Relaxed crystal structures

HgIn (R-3m), relaxed in r2SCAN:
{"group": "R-3m", "cell": {"a": 3.745, "c": 12.784}, "sites": [["Hg", "3a", 0, 0, 0], ["In", "3b", 0, 0, 0.5]]}

HgIn (R-3m), relaxed in PBEsol:
{"group": "R-3m", "cell": {"a": 3.618, "c": 13.02}, "sites": [["Hg", "3a", 0, 0, 0], ["In", "3b", 0, 0, 0.5]]}

AgIn3 (Pm-3m), relaxed in r2SCAN:
{"group": "Pm-3m", "cell": {"a": 4.537}, "sites": [["Ag", "1a", 0, 0, 0], ["In", "3c", 0, 0.5, 0.5]]}

PdAg5CdIn (P4/mmm), relaxed in r2SCAN:
{"group": "P4/mmm", "cell": {"a": 4.051, "c": 8.615}, "sites": [["In", "1a", 0, 0, 0], ["Pd", "1c", 0.5, 0.5, 0], ["Ag", "4i", 0, 0.5, 0.2494], ["Cd", "1b", 0, 0, 0.5], ["Ag", "1d", 0.5, 0.5, 0.5]]}

PdAg5HgIn (P4/mmm), relaxed in r2SCAN:
{"group": "P4/mmm", "cell": {"a": 4.047, "c": 8.716}, "sites": [["In", "1a", 0, 0, 0], ["Pd", "1c", 0.5, 0.5, 0], ["Ag", "4i", 0, 0.5, 0.2467], ["Hg", "1b", 0, 0, 0.5], ["Ag", "1d", 0.5, 0.5, 0.5]]}

CdIn (P4/mmm), relaxed in r2SCAN:
{"group": "P4/mmm", "cell": {"a": 3.27, "c": 4.48}, "sites": [["Cd", "1a", 0, 0, 0], ["In", "1d", 0.5, 0.5, 0.5]]}

Ag2In3Pb (Fmm2), relaxed in r2SCAN:
{"group": "Fmm2", "cell": {"a": 5.757, "b": 10.228, "c": 9.563}, "sites": [["Ag", "8b", 0.25, 0.25, 0], ["Pb", "4a", 0, 0, 0.3865], ["In", "4a", 0, 0, 0.0625], ["In", "8c", 0, 0.3467, 0.246]]}

AgZnIn4 (I422), relaxed in r2SCAN:
{"group": "I422", "cell": {"a": 7.014, "c": 5.413}, "sites": [["Ag", "2a", 0, 0, 0], ["Zn", "2b", 0, 0, 0.5], ["In", "8j", 0.1546, 0.6546, 0.25]]}

PdAg4Zn4In (P4mm), relaxed in r2SCAN:
{"group": "P4mm", "cell": {"a": 3.157, "c": 16.061}, "sites": [["Pd", "1a", 0, 0, 0], ["In", "1b", 0.5, 0.5, 0.1074], ["Ag", "1a", 0, 0, 0.2318], ["Zn", "1b", 0.5, 0.5, 0.3289], ["Ag", "1a", 0, 0, 0.4247], ["Zn", "1b", 0.5, 0.5, 0.5225], ["Ag", "1a", 0, 0, 0.6195], ["Zn", "1b", 0.5, 0.5, 0.7165], ["Ag", "1a", 0, 0, 0.8137], ["Zn", "1b", 0.5, 0.5, 0.9128]]}
